Relaxed structures: P63/mmc MnAs(10-10) on Pm-3m SrTiO3(110)

3 cells of MnAs(10-10) on 3 of SrTiO3(110), with [1-21-3] along [1-11]; the film is strained by +4.4% and −2.9% in the plane and −0.8% along its normal. The learned potential PET-MAD placed the film on the substrate, for up to three pairs of terminations. DFT then relaxed up to 6 Å on each side of the interface, with the rest of the substrate held and the rest of the film rigid, and the same atoms of each slab alone.

The interface (24 As, 24 Mn, 63 O, 21 Sr and 21 Ti atoms), relaxed in r2SCAN+rVV10:
153
Lattice="3.902 5.5182 0 -7.804 5.5182 0 0 0 44.8" pbc="T T F"
O -5.85 4.438 6.548
O -1.948 4.438 6.548
O 1.954 4.438 6.548
O 0.002 2.602 7.454
O -3.9 8.12 7.454
O 0.002 8.12 7.454
Sr 0.002 0.075 7.63
Ti -1.95 3.034 7.577
Ti 1.952 3.034 7.577
Sr -3.901 5.593 7.63
Sr 0.001 5.593 7.63
Ti -1.95 8.552 7.577
O -5.852 6.721 8.867
O -1.95 6.721 8.867
O 1.952 6.721 8.867
O -1.952 3.964 9.127
O 1.951 3.964 9.127
O -1.952 9.482 9.127
Sr -3.901 2.793 10.4
Sr 0.001 2.793 10.4
O -3.902 5.501 10.362
O 0 5.502 10.362
Ti -5.851 5.583 10.354
Ti -1.949 5.583 10.354
Ti 1.953 5.583 10.354
Sr -3.901 8.312 10.4
O -3.902 11.02 10.362
O -1.951 1.38 11.747
O -5.853 4.139 11.747
O -1.951 4.139 11.747
O 1.951 4.139 11.747
O -5.853 6.898 11.747
O -1.951 6.898 11.747
Sr 0 0 13.126
O -3.902 2.759 13.126
Ti -1.951 2.759 13.126
O 0 2.759 13.126
Ti 1.951 2.759 13.126
Sr -3.902 5.518 13.126
Sr 0 5.518 13.126
O -3.902 8.277 13.126
Ti -1.951 8.277 13.126
O -1.951 1.38 14.506
O -5.853 4.139 14.506
O -1.951 4.139 14.506
O 1.951 4.139 14.506
O -5.853 6.898 14.506
O -1.951 6.898 14.506
O 0 0 15.886
Sr -3.902 2.759 15.886
Sr 0 2.759 15.886
Ti -5.853 5.518 15.886
O -3.902 5.518 15.886
Ti -1.951 5.518 15.886
O 0 5.518 15.886
Ti 1.951 5.518 15.886
Sr -3.902 8.277 15.886
O -1.951 1.38 17.265
O -5.853 4.139 17.265
O -1.951 4.139 17.265
O 1.951 4.139 17.265
O -5.853 6.898 17.265
O -1.951 6.898 17.265
Sr 0 0 18.645
O -3.902 2.759 18.645
Ti -1.951 2.759 18.645
O 0 2.759 18.645
Ti 1.951 2.759 18.645
Sr -3.902 5.518 18.645
Sr 0 5.518 18.645
O -3.902 8.277 18.645
Ti -1.951 8.277 18.645
O -1.942 1.411 20.098
O -1.96 4.127 20.082
O 1.962 4.139 20.066
O -5.854 6.933 20.103
O -1.964 6.927 20.093
O -1.957 9.654 20.07
Sr -3.893 2.765 21.362
Sr 0.003 2.761 21.364
O -7.791 5.526 21.416
Ti -5.847 5.517 21.361
O -3.918 5.513 21.401
Ti -1.975 5.526 21.372
O -0.007 5.526 21.393
Ti 1.975 5.516 21.37
Sr -3.898 8.279 21.366
O -5.861 4.146 22.875
O -2.011 4.191 22.912
O 1.965 4.162 22.857
O -2.015 6.799 22.921
O 1.988 6.788 22.948
O -5.828 6.82 22.955
Sr 0.022 5.492 23.884
O -0.007 2.84 24.022
O -0.039 8.168 24.013
Ti -1.927 2.76 24.104
Sr -3.884 5.479 24.128
Ti -5.801 8.255 24.083
O -3.916 8.301 24.123
Ti -1.941 8.29 24.07
Sr -3.892 11.016 24.083
O -2.053 2.943 25.926
O 2.863 4.828 26.076
O -3.251 6.437 26.188
As 1.333 1.943 26.526
As -1.625 9.333 26.482
As -0.199 5.678 26.813
Mn -3.417 2.526 27.402
Mn -3.538 10.744 27.428
Mn -0.784 3.281 27.459
Mn 1.783 4.305 27.531
Mn -4.613 6.046 27.49
Mn -2.138 7.024 27.582
As -1.52 1.075 28.638
As -4.09 8.413 28.634
As -2.707 4.709 28.668
As -6.032 5.648 29.634
As 0.494 3.806 29.699
As -0.806 7.525 29.702
Mn -0.162 1.517 30.763
Mn -4.075 4.291 30.773
Mn -1.461 5.204 30.79
Mn 1.136 6.121 30.78
Mn -5.37 7.946 30.774
Mn -2.769 8.883 30.769
As -2.116 2.902 31.84
As 3.087 4.741 31.84
As -3.417 6.581 31.84
As 1.135 1.982 32.91
As -5.368 3.821 32.91
As -0.165 5.661 32.91
Mn -3.417 2.442 33.979
Mn -0.816 3.362 33.979
Mn 1.786 4.281 33.979
Mn -7.319 5.201 33.979
Mn -4.718 6.121 33.979
Mn -2.116 7.04 33.979
As -1.466 1.062 35.049
As -2.767 4.741 35.049
As -4.067 8.42 35.049
As 0.485 3.821 36.118
As -6.018 5.661 36.118
As -0.816 7.5 36.118
Mn -0.165 1.522 37.188
Mn -4.067 4.281 37.188
Mn -1.466 5.201 37.188
Mn 1.136 6.121 37.188
Mn -5.368 7.96 37.188
Mn -2.767 8.88 37.188
As -2.116 2.902 38.258
As 3.087 4.741 38.258
As -3.417 6.581 38.258

The strained slab of P63/mmc MnAs(10-10) alone (24 As and 24 Mn atoms), relaxed in r2SCAN+rVV10:
48
Lattice="3.902 5.5182 0 -7.804 5.5182 0 0 0 25.6" pbc="T T F"
As 1.119 2.025 7.008
As -5.385 3.865 7.008
As -0.182 5.704 7.008
Mn -3.484 2.47 8.055
Mn -0.783 3.42 8.054
Mn 1.719 4.309 8.055
Mn -7.286 5.259 8.054
Mn -4.785 6.149 8.055
Mn -2.083 7.098 8.054
As -1.483 1.105 8.954
As -2.784 4.784 8.954
As -4.084 8.463 8.954
As 0.467 3.864 10.237
As -6.036 5.704 10.237
As -0.833 7.543 10.237
Mn -0.195 1.563 11.189
Mn -4.073 4.327 11.188
Mn -1.495 5.242 11.189
Mn 1.13 6.166 11.188
Mn -5.373 8.005 11.188
Mn -2.796 8.921 11.189
As -2.134 2.945 12.265
As 3.069 4.784 12.265
As -3.434 6.624 12.265
As 1.118 2.025 13.335
As -5.385 3.865 13.335
As -0.183 5.704 13.335
Mn -3.434 2.485 14.404
Mn -0.833 3.405 14.404
Mn 1.768 4.324 14.404
Mn -7.336 5.244 14.404
Mn -4.735 6.164 14.404
Mn -2.134 7.083 14.404
As -1.484 1.105 15.474
As -2.784 4.784 15.474
As -4.085 8.463 15.474
As 0.467 3.864 16.544
As -6.036 5.704 16.544
As -0.833 7.543 16.544
Mn -0.183 1.565 17.613
Mn -4.085 4.324 17.613
Mn -1.483 5.244 17.613
Mn 1.118 6.164 17.613
Mn -5.385 8.003 17.613
Mn -2.784 8.923 17.613
As -2.134 2.945 18.683
As 3.069 4.784 18.683
As -3.434 6.624 18.683
